Relaxed point defects in NaSiSe2 (C2/m)

Each is one defect in a periodic cell, named by the atoms that it adds and removes. Nearby atoms may have rearranged, and its site needn't be the most stable one. Unless it was free, the lattice is the bulk crystal's, which may come from another functional.

Se in place of one Na atom (Na11Se25Si12, charge -2, atomic moments summing to 0.6 μB), relaxed in r2SCAN:
48
Lattice="4.4754 4.177 8.7897 -12.2506 0 0.0549 -1.6499 -8.354 8.8171" pbc="T T T"
Si -0.858 0.187 0.626
Se -0.446 -1.676 2.01
Na -3.526 -1.959 2.091
Na -9.611 -1.847 2.329
Se -7.783 1.109 3.433
Si -0.093 0.008 3.591
Se -3.932 0.015 4.346
Se -9.837 -4.125 4.452
Se -10.452 -0.158 4.719
Si -1.862 -0.018 5.101
Si -7.769 -4.039 5.214
Se -7.32 -2.225 6.581
Na -4.362 -2.017 6.586
Se -1.382 -1.789 6.576
Se -1.419 1.763 6.564
Na -4.515 2.023 6.638
Se -7.247 -5.758 6.682
Na 1.646 2.139 6.652
Na -10.454 -2.156 6.778
Se -7.539 2.23 6.789
Na -10.23 -6.275 6.94
Si -0.924 -0.003 8.001
Si -6.826 -3.972 8.148
Se -4.611 -8.155 8.752
Se -4.716 -3.954 8.839
Se 1.117 0.034 8.828
Se -4.925 4.116 8.751
Se -10.599 -4.092 8.899
Se -4.72 0.037 8.875
Si -2.64 0.014 9.574
Si -8.538 -4.18 9.708
Se -7.754 -6.172 10.299
Se -2.098 1.828 10.946
Se -2 -6.515 11.007
Se -2.138 -1.739 11.039
Na -5.037 -6.062 11.09
Na 0.924 -2.29 11.078
Na -5.249 -2.101 11.185
Se -8.316 -2.442 11.323
Si -1.604 0.077 12.413
Se 0.483 0.046 13.135
Se 0.569 -4.354 13.246
Si -7.99 -3.756 13.228
Si -9.699 -5.376 13.417
Se -5.813 -4.186 13.44
Se -8.702 -2.413 15.07
Na 0.354 -2.134 15.235
Si -8.575 -4.135 16.665

Se in place of one Si atom (Na12Se25Si11, charge +2), relaxed in r2SCAN:
48
Lattice="4.4754 4.177 8.7897 -12.2506 0 0.0549 -1.6499 -8.354 8.8171" pbc="T T T"
Si -0.704 0.114 0.914
Se -12.527 -1.875 2.177
Se 1.336 1.307 3.888
Se 0.236 -0.952 4.218
Se -3.701 -0.266 4.325
Se -9.814 -4.091 4.407
Si -7.76 -4.166 5.232
Si -1.82 -0.343 5.38
Se -1.296 1.562 6.525
Se -7.301 -2.347 6.624
Na -4.359 1.968 6.589
Se -7.368 -5.921 6.719
Na -10.32 -2.194 6.716
Na -4.344 -2.214 6.68
Na -4.314 -6.131 6.807
Se -7.507 2.29 6.757
Se -1.362 -1.995 6.926
Na 1.677 2.399 6.945
Si -6.875 -4.108 8.111
Si -0.773 -0.067 8.128
Se 1.359 0.016 8.705
Se -10.678 -4.088 8.768
Se -4.536 -0.033 8.79
Se -4.834 -4.122 8.944
Se -4.457 -8.124 9.088
Si -8.63 -4.115 9.619
Si -2.509 -0.015 9.657
Na -11.061 -6.192 10.516
Na -4.986 1.961 10.817
Se -8.161 -6.003 10.933
Na 0.978 -2.095 10.927
Se -2.061 -1.825 11.046
Na 1.054 1.907 11.001
Se -1.986 -6.379 11.14
Na -5.161 -2.076 11.094
Se -1.988 1.755 11.083
Na -5.156 -6.205 11.198
Se -8.252 -2.436 11.188
Si -7.761 -4.31 12.481
Si -1.539 -0.068 12.492
Se 0.641 -4.372 13.096
Se 0.534 -0.156 13.247
Se -5.725 -4.277 13.32
Si -9.516 -4.387 14.005
Se -9.116 -2.523 15.345
Na -5.962 -2.052 15.341
Si -8.545 -4.197 16.863
Se -6.444 -4.233 17.521

Se in place of one Si atom (Na12Se25Si11, charge -2), relaxed in r2SCAN:
48
Lattice="4.4754 4.177 8.7897 -12.2506 0 0.0549 -1.6499 -8.354 8.8171" pbc="T T T"
Si -0.872 -0.102 0.951
Na -9.669 -1.726 2.636
Se -3.899 0.033 4.188
Si -1.7 0.154 4.394
Se -0.746 -1.954 4.454
Se -9.076 0.007 4.764
Si -7.84 -4.086 5.208
Se -1.118 1.438 6.244
Na -4.288 -1.992 6.522
Na -10.39 -1.849 6.461
Na 2.001 1.851 6.503
Na -4.276 2.062 6.511
Se -7.345 -5.88 6.638
Se -7.357 -2.309 6.633
Na -10.423 -6.189 6.718
Na -4.273 -6.219 6.658
Se -7.311 2.522 6.83
Se -1.351 -2.219 7.001
Si -0.856 -0.2 7.902
Si -6.861 -4.084 8.07
Se -4.652 0.096 8.71
Se -4.528 -8.327 8.803
Se -10.642 -4.043 8.801
Se 1.166 0.014 8.778
Se -4.79 -4.096 8.857
Se -10.927 -8.157 9.034
Si -2.581 0.051 9.46
Si -8.61 -4.1 9.62
Se -8.156 2.028 10.656
Na -5.177 -6.224 10.891
Se -2.109 1.814 10.914
Na 0.996 2.048 10.904
Na 0.971 -2.072 10.966
Na -5.166 -1.973 10.988
Se -2.147 -1.719 10.957
Se -8.183 -5.887 11.065
Se -8.178 -2.342 11.122
Se -2.297 -6.945 11.545
Na -11.156 -6.513 11.566
Si -1.674 0.067 12.387
Si -7.727 -4.143 12.543
Se -5.429 -0.006 13.231
Se 0.389 0.023 13.171
Se -5.647 -4.131 13.294
Se 0.751 -4.107 13.264
Si -9.443 -4.136 14.138
Se -8.999 -2.309 15.527
Si -8.527 -4.022 17.079

Se in place of one Si atom (Na12Se25Si11, charge -4), relaxed in r2SCAN:
48
Lattice="4.4754 4.177 8.7897 -12.2506 0 0.0549 -1.6499 -8.354 8.8171" pbc="T T T"
Si -0.736 -0.136 0.677
Na -2.956 -2.094 2.342
Se -6.54 -2.176 2.433
Na -10.086 -1.713 2.63
Se -0.66 -1.875 4.126
Se -4.063 -4.117 4.6
Se -3.941 -0.116 4.66
Se -9.17 -0.066 4.786
Si -7.878 -4.087 5.234
Si -1.895 -0.656 5.404
Na -10.739 -1.896 6.277
Se -1.058 1.357 6.349
Se -7.171 2.578 6.421
Na -10.424 -6.199 6.596
Se -7.364 -5.926 6.608
Na -4.173 2.167 6.611
Na -4.215 -6.283 6.68
Se -7.532 -2.303 6.678
Na -4.61 -1.897 6.872
Na 2.296 1.708 6.852
Se -1.722 -1.964 7.401
Si -6.94 -4.127 8.041
Si -0.904 0.031 8.221
Se -10.848 -8.166 8.748
Se -10.745 -4.056 8.728
Se -4.892 -4.129 8.883
Se 1.156 -0.009 8.998
Se -4.671 0.312 9.005
Si -8.707 -4.14 9.524
Si -2.598 0.301 9.744
Se -7.96 1.854 9.734
Se -8.152 -2.299 10.878
Se -2.042 -6.882 11.015
Na -4.887 -6.422 10.985
Se -8.239 -5.896 10.988
Na 0.968 -2.067 11.014
Na -5.109 -1.968 10.97
Se -2.094 -1.578 11.083
Na -11.391 -6.612 11.516
Si -7.68 -4.077 12.327
Si -1.616 0.169 12.558
Se -5.6 -4.141 13.09
Se 0.784 -4.076 13.093
Se -5.437 -0.049 13.198
Si -9.38 -4.012 13.88
Se -8.933 -2.218 15.266
Si -8.474 -4.048 16.781
Se -0.044 -4.202 17.477

Se in place of one Si atom (Na12Se25Si11, charge -6), relaxed in r2SCAN:
48
Lattice="4.4754 4.177 8.7897 -12.2506 0 0.0549 -1.6499 -8.354 8.8171" pbc="T T T"
Si -0.651 0.152 0.707
Na -10.875 -1.504 3.439
Se -1.247 -3.528 4.218
Se -3.493 -0.298 4.356
Se -4.344 -4.162 4.455
Se -10.148 -4.153 4.629
Si -1.265 -1.255 4.719
Se -9.251 0.089 4.966
Si -8.032 -4.105 5.247
Na -4.001 1.961 6.431
Na -4.131 -6.155 6.586
Se -7.378 -5.926 6.618
Na -4.237 -2.01 6.565
Se -7.192 2.564 6.568
Na -10.393 -6.207 6.664
Se -7.438 -2.341 6.665
Na -10.554 -1.753 6.766
Na 1.912 2 6.76
Se -1.131 2.069 6.826
Se -1.344 -1.825 7.115
Si -6.867 -4.13 8.024
Si -0.93 0.235 8.056
Se -10.768 -8.175 8.729
Se -4.405 -8.115 8.656
Se -4.738 0.098 8.691
Se -10.661 -4.066 8.825
Se -4.833 -4.09 8.853
Se 1.11 0.081 9.002
Si -2.696 0.198 9.546
Si -8.603 -4.157 9.555
Se -8.015 2.198 10.069
Se -1.878 -6.501 10.925
Se -8.148 -2.337 10.945
Se -8.122 -5.935 10.997
Na -5.238 -1.804 10.958
Se -2.3 -1.663 10.969
Na 1.446 2.009 11.023
Na 0.987 -1.895 11.098
Se -2.401 1.891 11.108
Na -4.742 -6.502 11.184
Na -11.258 -6.657 11.474
Si -7.643 -4.123 12.374
Si -1.906 0.091 12.446
Se -5.56 -4.14 13.111
Se 0.862 -4.078 13.087
Si -9.33 -4.073 13.952
Se -8.845 -2.209 15.216
Si -8.397 -3.972 16.802

Se in place of one Si atom (Na12Se25Si11, charge +1, atomic moments summing to 0.6 μB), loosely relaxed in r2SCAN:
48
Lattice="4.4754 4.177 8.7897 -12.2506 0 0.0549 -1.6499 -8.354 8.8171" pbc="T T T"
Si -0.781 -0.08 0.832
Se 1.078 1.354 3.782
Se -9.862 -4.085 4.443
Se 0.337 -0.793 4.394
Se -3.597 -0.167 4.388
Si -7.8 -4.14 5.241
Si -1.704 -0.287 5.451
Na -4.325 1.991 6.589
Se -7.431 2.32 6.616
Na -4.28 -6.216 6.683
Se -7.359 -5.932 6.671
Se -7.333 -2.352 6.667
Na -4.345 -2.182 6.656
Se -1.269 1.597 6.688
Na -10.382 -2.182 6.775
Na 1.756 2.278 6.904
Se -1.372 -2.018 6.954
Si -6.857 -4.151 8.096
Si -0.77 -0.117 8.2
Se -10.653 -4.147 8.802
Se -4.549 -0.088 8.794
Se 1.347 -0.047 8.814
Se -4.811 4.072 8.76
Se -4.525 -8.209 8.946
Se -4.808 -4.165 8.895
Si -8.597 -4.147 9.621
Si -2.533 -0.054 9.687
Na -11.039 -6.234 10.607
Se -2.106 -6.427 10.841
Na -5.189 1.895 10.788
Se -8.186 2.145 10.778
Se -8.131 -5.977 11.007
Na 1.024 -2.094 11.021
Na 1.064 1.999 10.999
Na -5.113 -6.241 11.14
Se -8.176 -2.395 11.099
Na -5.127 -2.093 11.085
Se -2.074 -1.827 11.124
Se -2.063 1.766 11.063
Si -7.711 -4.215 12.482
Si -1.575 -0.011 12.506
Se 0.711 -4.191 13.153
Se -5.658 -4.219 13.287
Se 0.498 -0.043 13.254
Si -9.469 -4.243 13.998
Se -9.023 -2.458 15.43
Na -5.946 -2.093 15.394
Si -8.554 -4.242 16.859

Se in place of one Si atom (Na12Se25Si11, charge -1, atomic moments summing to 0.6 μB), loosely relaxed in r2SCAN:
48
Lattice="4.4754 4.177 8.7897 -12.2506 0 0.0549 -1.6499 -8.354 8.8171" pbc="T T T"
Si -0.908 -0.044 0.939
Na -9.66 -1.998 2.359
Se -3.861 0.038 4.211
Se -4.038 -4.159 4.404
Si -1.668 0.249 4.397
Se -0.608 -1.816 4.461
Se -9.7 -0.12 4.653
Si -7.812 -4.175 5.202
Se -1.124 1.543 6.257
Na -4.212 -2.004 6.532
Na -4.259 -6.222 6.648
Se -7.343 -2.394 6.645
Na 1.912 2.006 6.578
Na -4.232 2.102 6.567
Na -10.404 -6.204 6.726
Se -7.321 -5.94 6.661
Na -10.385 -2.045 6.732
Se -7.324 2.54 6.792
Se -1.264 -2.141 7.002
Si -0.806 -0.12 7.898
Si -6.874 -4.145 8.092
Se -4.602 0.089 8.735
Se -4.565 -8.286 8.791
Se 1.217 0.069 8.788
Se -10.668 -4.122 8.875
Se -4.804 -4.103 8.855
Se -10.955 -8.208 8.991
Si -2.523 0.078 9.478
Si -8.618 -4.154 9.658
Se -8.18 2.101 10.65
Na -5.218 -6.213 10.907
Se -2.077 -1.72 10.932
Na 1.001 2.075 10.902
Na -5.109 -2.018 10.999
Na 1.013 -2.025 10.962
Se -2.082 1.814 10.984
Se -8.19 -5.915 11.127
Se -8.147 -2.359 11.085
Na -11.31 -6.44 11.389
Se -2.338 -6.834 11.501
Si -1.623 0.026 12.407
Si -7.699 -4.125 12.549
Se 0.775 -4.119 13.231
Se -5.396 -0.066 13.231
Se -5.626 -4.136 13.298
Si -9.43 -4.095 14.114
Se -8.986 -2.283 15.513
Si -8.564 -4.01 17.058

Se in place of one Si atom (Na12Se25Si11, charge -3, atomic moments summing to 0.6 μB), relaxed in r2SCAN:
48
Lattice="4.4754 4.177 8.7897 -12.2506 0 0.0549 -1.6499 -8.354 8.8171" pbc="T T T"
Si -0.86 -0.176 0.877
Na -9.802 -1.724 2.628
Se -3.903 0.049 4.199
Se -4.095 -4.137 4.434
Se -0.785 -1.974 4.433
Si -1.678 0.06 4.405
Se -9.909 -4.174 4.464
Se -9.116 -0.001 4.758
Si -7.848 -4.056 5.237
Se -1.122 1.349 6.275
Na -10.537 -1.834 6.412
Na -4.211 -1.955 6.548
Na 1.996 1.848 6.543
Na -4.252 2.055 6.523
Se -7.338 -5.87 6.644
Na -10.425 -6.159 6.713
Na -4.259 -6.216 6.662
Se -7.375 -2.29 6.673
Se -7.306 2.569 6.749
Se -1.412 -2.353 7.373
Si -0.88 -0.279 7.975
Si -6.852 -4.078 8.078
Se -10.636 -4.033 8.801
Se 1.162 0.023 8.808
Se -4.654 0.121 8.768
Se -4.79 -4.092 8.878
Se -10.931 -8.129 8.975
Si -2.574 0.083 9.516
Si -8.603 -4.095 9.609
Se -8.064 1.913 10.257
Na -5.139 -6.253 10.904
Na 0.941 -2.044 10.93
Na -5.144 -1.95 10.997
Se -2.147 -1.685 11.024
Se -2.11 1.85 10.978
Na 1.14 2.029 10.977
Se -8.168 -5.873 11.061
Se -8.158 -2.313 11.078
Se -2.284 -7.042 11.509
Na -11.177 -6.529 11.546
Si -1.68 0.105 12.437
Si -7.706 -4.105 12.507
Se 0.764 -4.081 13.201
Se -5.635 -4.108 13.281
Si -9.429 -4.083 14.077
Se -8.991 -2.258 15.458
Si -8.54 -3.992 17.021
Se -0.07 -4.14 17.568

Se in place of one Si atom (Na12Se25Si11, charge -5, atomic moments summing to 0.5 μB), loosely relaxed in r2SCAN:
48
Lattice="4.4754 4.177 8.7897 -12.2506 0 0.0549 -1.6499 -8.354 8.8171" pbc="T T T"
Si -0.669 -0.187 0.706
Na -3.43 -2.004 2.19
Se -0.289 1.133 2.485
Na -10.873 -1.573 3.184
Se -1.199 -2.884 3.858
Se -3.756 -0.108 4.458
Se -10.038 -4.185 4.554
Se -4.244 -4.22 4.607
Si -1.628 -0.929 4.784
Se -9.357 -0.032 4.928
Si -7.958 -4.149 5.263
Se -7.165 2.635 6.408
Na -10.434 -6.185 6.647
Na -4.043 2.123 6.608
Se -7.391 -5.971 6.66
Se -7.404 -2.376 6.68
Na -4.293 -1.995 6.678
Na -10.575 -1.806 6.724
Na 2.01 1.9 6.755
Se -1.136 2.165 6.874
Se -1.338 -1.677 7.035
Si -6.859 -4.171 8.051
Si -0.883 0.34 8.089
Se -10.802 -8.129 8.732
Se -10.666 -4.053 8.809
Se -4.651 0.104 8.802
Se -4.815 -4.175 8.893
Se 1.149 0.102 9.008
Si -8.61 -4.132 9.563
Si -2.602 0.21 9.612
Se -7.729 1.871 9.582
Se -8.084 -2.251 10.847
Na -5.123 -1.878 10.96
Na 1.003 -1.909 11.038
Se -2.151 -1.674 10.995
Na -4.772 -6.437 11.113
Se -8.141 -5.854 11.062
Se -2.227 1.88 11.206
Na -11.259 -6.7 11.521
Si -7.618 -3.987 12.358
Si -1.77 0.043 12.514
Se 0.852 -4.041 13.034
Se -5.542 -4.061 13.117
Si -9.334 -3.932 13.888
Se -8.936 -2.155 15.281
Na 0.235 -2.172 15.432
Si -8.433 -4.046 16.81
Se 0.032 -4.14 17.548

One interstitial Na atom (Na25Se48Si24, charge +1), relaxed in r2SCAN:
97
Lattice="12.2506 8.354 -0.0549 -12.2506 8.354 0.0549 -2.4749 8.354 13.2257" pbc="T T T"
Se 2.944 8.37 0.03
Se -3.231 4.17 0.059
Se -9.303 8.355 0.082
Se -3.131 12.525 0.053
Na 0.01 12.522 0.072
Si 11.37 8.343 0.703
Si -0.885 8.361 0.756
Si -6.959 12.533 0.799
Si 5.217 12.532 0.758
Se -0.413 1.752 2.214
Se -6.549 5.962 2.23
Se 5.728 5.965 2.177
Na -3.477 6.261 2.222
Na 2.66 6.254 2.189
Se -0.41 6.6 2.212
Se -0.429 10.172 2.184
Na -3.509 10.421 2.232
Na 8.769 10.439 2.167
Na -9.595 10.477 2.247
Se -6.528 10.746 2.232
Se 5.696 10.747 2.176
Na -3.5 14.631 2.229
Se -0.421 14.886 2.184
Na 2.713 10.38 2.276
Na 2.716 14.7 2.261
Si 6.172 12.531 3.62
Si 0.064 8.374 3.651
Si -6.064 12.532 3.675
Si 0.066 16.685 3.651
Se -3.757 8.351 4.396
Se 2.12 8.368 4.428
Se -9.885 12.538 4.43
Se -3.997 12.527 4.441
Se 2.367 12.54 4.353
Se 8.236 12.525 4.385
Se -3.751 16.699 4.392
Se 2.122 16.705 4.426
Si -1.7 8.373 5.181
Si -7.82 12.534 5.208
Si 4.424 12.535 5.155
Si -1.696 16.686 5.181
Se -1.228 6.57 6.591
Se -1.244 10.139 6.639
Na -4.303 10.445 6.625
Na 7.951 10.445 6.565
Na 1.824 10.465 6.61
Se -7.363 10.744 6.641
Se 4.888 10.748 6.586
Se -7.36 14.32 6.644
Se 4.891 14.318 6.589
Na -4.3 14.606 6.621
Na 1.826 14.618 6.609
Na 7.955 14.602 6.564
Se -1.24 14.924 6.641
Se -1.229 18.493 6.591
Na -10.422 10.461 6.663
Na -10.421 14.616 6.66
Si -0.77 8.336 8.05
Si 5.359 12.531 8.02
Si -6.901 12.53 8.076
Si -0.771 16.731 8.051
Se -4.587 8.336 8.806
Se 1.289 8.356 8.831
Se -10.725 12.536 8.844
Se 1.549 12.538 8.792
Se 7.418 12.527 8.816
Se -4.588 16.716 8.806
Se 1.285 16.72 8.837
Se -4.836 12.527 8.854
Si -2.531 8.331 9.582
Si -8.657 12.531 9.609
Si 3.614 12.533 9.559
Si -2.531 16.734 9.583
Na 7.087 14.669 10.917
Se -2.056 10.109 11.018
Na 1.013 10.445 11.007
Na -5.129 10.452 11.036
Se 4.092 14.316 11.003
Na -5.127 14.592 11.034
Na 1.014 14.627 11.006
Se -2.053 14.957 11.018
Se -2.046 18.532 11.05
Na -5.167 18.734 10.974
Na 1.031 18.79 11
Se 4.053 19.097 10.996
Se -8.194 14.316 11.053
Na -11.215 14.64 11.051
Se -8.162 19.102 11.055
Se -2.04 23.243 11.05
Si -7.761 12.528 12.485
Si -13.835 16.701 12.527
Si -1.587 16.721 12.473
Si -7.684 20.884 12.474
Se 6.839 16.693 13.147
Se 0.763 12.538 13.167
Se -5.417 16.709 13.202
Se 0.661 20.891 13.183

One Na vacancy (Na23Se48Si24, charge -1), relaxed in r2SCAN:
95
Lattice="12.2506 8.354 -0.0549 -12.2506 8.354 0.0549 -2.4749 8.354 13.2257" pbc="T T T"
Se -3.189 4.182 0.043
Se 2.926 8.356 0.031
Se -3.182 12.527 0.033
Si 5.211 4.169 0.728
Si 5.248 12.532 0.745
Si -0.887 8.347 0.766
Si -0.838 16.704 0.789
Se -0.356 1.766 2.199
Se -6.53 5.963 2.235
Se 5.699 5.971 2.153
Na 2.632 6.138 2.17
Na -3.477 6.264 2.217
Se -0.424 6.563 2.199
Se -0.428 10.133 2.2
Na 2.65 10.439 2.189
Na 8.831 10.422 2.165
Na -3.533 10.46 2.214
Se 5.727 10.748 2.179
Se -6.596 10.761 2.235
Na -3.476 14.618 2.217
Na 2.665 14.735 2.209
Se -0.402 14.912 2.228
Si 0.05 8.349 3.634
Si -6.114 12.532 3.645
Si 6.185 12.533 3.613
Si 0.089 16.714 3.652
Se 2.373 12.524 4.349
Se -3.763 8.347 4.392
Se 2.113 8.356 4.399
Se -4.047 12.535 4.449
Se 8.247 12.535 4.398
Se -3.77 16.71 4.401
Se -9.925 12.558 4.477
Se 2.099 16.66 4.513
Si 4.426 12.531 5.141
Si -1.7 8.347 5.172
Si -7.863 12.548 5.195
Si -1.693 16.713 5.158
Na -4.304 6.268 6.629
Se -1.241 6.562 6.607
Se -1.243 10.134 6.605
Na -4.308 10.449 6.62
Na 1.824 10.437 6.575
Na -10.42 10.456 6.62
Se 4.893 10.74 6.571
Se -7.359 10.76 6.645
Se 4.881 14.31 6.587
Na -10.409 14.606 6.645
Na -4.302 14.62 6.618
Na 1.794 14.611 6.6
Se -1.256 14.929 6.623
Se -1.241 18.5 6.615
Na -4.294 18.788 6.623
Se -7.338 14.331 6.657
Si -0.778 8.349 8.046
Si 5.354 12.522 8.016
Si -0.789 16.716 8.046
Si -6.9 12.537 8.071
Se -4.588 8.355 8.795
Se 1.291 8.352 8.809
Se 1.555 12.519 8.767
Se 7.419 12.525 8.793
Se -4.595 16.712 8.813
Se 1.27 16.716 8.839
Se -10.717 12.529 8.851
Se -4.838 12.527 8.866
Si -2.526 8.344 9.59
Si -8.648 12.533 9.614
Si 3.613 12.52 9.56
Si -2.53 16.714 9.59
Se -2.066 10.121 11.016
Na -5.117 10.434 11.042
Na 0.994 10.426 11.041
Se 4.081 14.308 10.982
Na -5.122 14.614 11.031
Na 1.031 14.626 11.006
Na 7.127 14.617 10.987
Se -2.056 14.925 11.017
Se -2.067 18.495 11.035
Na -5.132 18.804 11.038
Na 1.002 18.796 11.029
Se -8.185 19.09 11.045
Se 4.069 19.101 11
Se -2.088 23.258 11.003
Se -8.185 14.32 11.053
Na -11.266 14.631 11.07
Si -7.727 12.535 12.488
Si -13.813 16.687 12.521
Si -1.602 16.703 12.464
Si -7.734 20.878 12.502
Se 0.726 12.575 13.092
Se -11.752 16.676 13.239
Se -5.423 16.701 13.206
Se 6.871 16.702 13.156
Se 0.71 20.877 13.204
